Relaxed structures: Fm-3m Ag(111) on Fd-3m Ca2Ta2O7(110)

11 cells of Ag(111) on 1 of Ca2Ta2O7(110), with [2-31] along [1-10]; the film is strained by +1.5% and −4.8% in the plane and +1.5% along its normal. The learned potential PET-MAD placed the film on the substrate, for up to three pairs of terminations. DFT then relaxed up to 6 Å on each side of the interface, with the rest of the substrate held and the rest of the film rigid, and the same atoms of each slab alone.

The strained slab of Fm-3m Ag(111) alone (Ag55), relaxed in r2SCAN+rVV10:
55
Lattice="7.3624 0 0 0 10.412 0 0 0 23.04" pbc="T T F"
Ag 6.913 0.402 6.747
Ag 4.236 1.348 6.746
Ag 1.559 2.293 6.745
Ag 6.245 3.24 6.741
Ag 3.567 4.186 6.745
Ag 0.89 5.134 6.744
Ag 5.574 6.08 6.746
Ag 2.897 7.027 6.747
Ag 0.22 7.973 6.746
Ag 4.906 8.921 6.746
Ag 2.228 9.866 6.744
Ag 1.183 0.696 9.144
Ag 5.868 1.644 9.144
Ag 3.191 2.59 9.144
Ag 0.514 3.536 9.142
Ag 5.198 4.483 9.142
Ag 2.52 5.431 9.144
Ag 7.206 6.376 9.143
Ag 4.529 7.323 9.142
Ag 1.851 8.27 9.144
Ag 6.537 9.216 9.145
Ag 3.86 10.162 9.144
Ag 5.498 0.048 11.521
Ag 2.821 0.994 11.521
Ag 0.143 1.941 11.521
Ag 4.829 2.887 11.521
Ag 2.151 3.834 11.521
Ag 6.837 4.78 11.521
Ag 4.159 5.727 11.521
Ag 1.482 6.674 11.521
Ag 6.167 7.62 11.521
Ag 3.49 8.567 11.521
Ag 0.813 9.513 11.521
Ag 7.127 0.346 13.896
Ag 4.45 1.293 13.896
Ag 1.773 2.239 13.896
Ag 6.458 3.186 13.896
Ag 3.78 4.132 13.896
Ag 1.103 5.079 13.896
Ag 5.788 6.026 13.896
Ag 3.111 6.972 13.896
Ag 0.434 7.919 13.896
Ag 5.119 8.865 13.896
Ag 2.442 9.812 13.896
Ag 1.381 0.642 16.299
Ag 6.066 1.588 16.299
Ag 3.389 2.535 16.299
Ag 0.712 3.481 16.299
Ag 5.397 4.428 16.299
Ag 2.72 5.375 16.299
Ag 0.042 6.321 16.299
Ag 4.727 7.268 16.299
Ag 2.05 8.214 16.299
Ag 6.735 9.161 16.299
Ag 4.058 10.107 16.299
